Relaxed structures: Hg0.625Mg0.375Te/CdTe on Hg0.625Mg0.375Te(001)

Each layer is strained to the substrate's lattice, and an alloy is one quasirandom cell.

Bulk CdTe, strained in its (001) plane (CdTe), relaxed in r2SCAN+rVV10:
{"group": "I-4m2", "cell": {"a": 4.6, "c": 6.557}, "sites": [["Cd", "2a", 0, 0, 0], ["Te", "2d", 0, 0.5, 0.75]]}

A superlattice of the two layers (24 Cd, 17 Hg, 7 Mg and 48 Te atoms), relaxed in r2SCAN:
96
Lattice="9.2009 0 0 0 9.2009 0 0 0 39.164" pbc="T T T"
Hg 0.006 -0.001 0.814
Hg 4.599 0 0.807
Mg 4.592 4.601 0.816
Hg 9.193 4.6 0.817
Te 2.323 4.6 2.428
Te 6.863 4.6 2.421
Te 2.302 0 2.462
Te 6.901 0 2.45
Hg 2.297 2.309 4.091
Hg 6.886 2.304 4.08
Hg 2.297 6.892 4.091
Hg 6.885 6.895 4.079
Te 9.188 2.333 5.725
Te 9.188 6.869 5.725
Te 4.598 2.304 5.756
Te 4.599 6.897 5.757
Mg 4.621 0 7.303
Hg 9.184 0.001 7.332
Mg 4.639 4.6 7.319
Mg 9.184 4.601 7.341
Te 2.339 -0.001 8.904
Te 2.315 4.6 8.851
Te 6.906 4.6 8.937
Te 6.852 0.001 8.969
Hg 2.32 2.314 10.531
Mg 6.895 2.307 10.524
Hg 2.32 6.885 10.532
Mg 6.895 6.895 10.522
Te 9.181 2.302 12.119
Te 9.18 6.898 12.119
Te 4.642 2.343 12.163
Te 4.642 6.858 12.162
Hg 0.006 -0.001 13.762
Hg 4.607 0 13.762
Mg 4.586 4.601 13.788
Hg 9.184 4.6 13.776
Te 2.304 0 15.4
Te 6.908 0 15.413
Te 2.311 4.6 15.384
Te 6.862 4.6 15.396
Hg 2.293 2.304 17.038
Hg 6.893 2.302 17.047
Hg 2.293 6.896 17.038
Hg 6.893 6.897 17.046
Te 4.592 2.301 18.696
Te 9.198 2.302 18.689
Te 4.592 6.9 18.696
Te 9.198 6.899 18.689
Cd 0.001 0 20.322
Cd 4.598 0 20.327
Cd 0.002 4.601 20.326
Cd 4.599 4.601 20.329
Te 2.297 0 21.966
Te 6.901 0 21.963
Te 2.298 4.601 21.968
Te 6.901 4.601 21.965
Cd 2.298 2.3 23.604
Cd 6.9 2.3 23.602
Cd 2.298 6.901 23.604
Cd 6.9 6.902 23.602
Te 4.599 2.3 25.24
Te 9.199 2.3 25.242
Te 4.599 6.901 25.24
Te 9.199 6.901 25.242
Cd 4.6 0 26.878
Cd 9.2 0 26.878
Cd 4.6 4.601 26.877
Cd 9.2 4.601 26.878
Te 2.299 0 28.516
Te 6.9 0 28.516
Te 2.299 4.601 28.517
Te 6.9 4.601 28.517
Cd 2.299 2.3 30.153
Cd 6.9 2.3 30.153
Cd 2.299 6.901 30.153
Cd 6.9 6.901 30.153
Te -0.001 2.298 31.794
Te 4.6 2.299 31.791
Te -0.001 6.903 31.794
Te 4.6 6.902 31.791
Cd 4.6 0 33.43
Cd 9.2 0 33.436
Cd -0.001 4.6 33.428
Cd 4.6 4.6 33.426
Te 2.302 0 35.073
Te 6.896 0 35.073
Te 2.3 4.6 35.065
Te 6.899 4.6 35.066
Cd 2.309 2.302 36.707
Cd 6.89 2.301 36.709
Cd 2.309 6.899 36.707
Cd 6.89 6.9 36.708
Te 0 2.299 38.331
Te 0 6.901 38.331
Te 4.598 2.337 38.361
Te 4.598 6.864 38.361
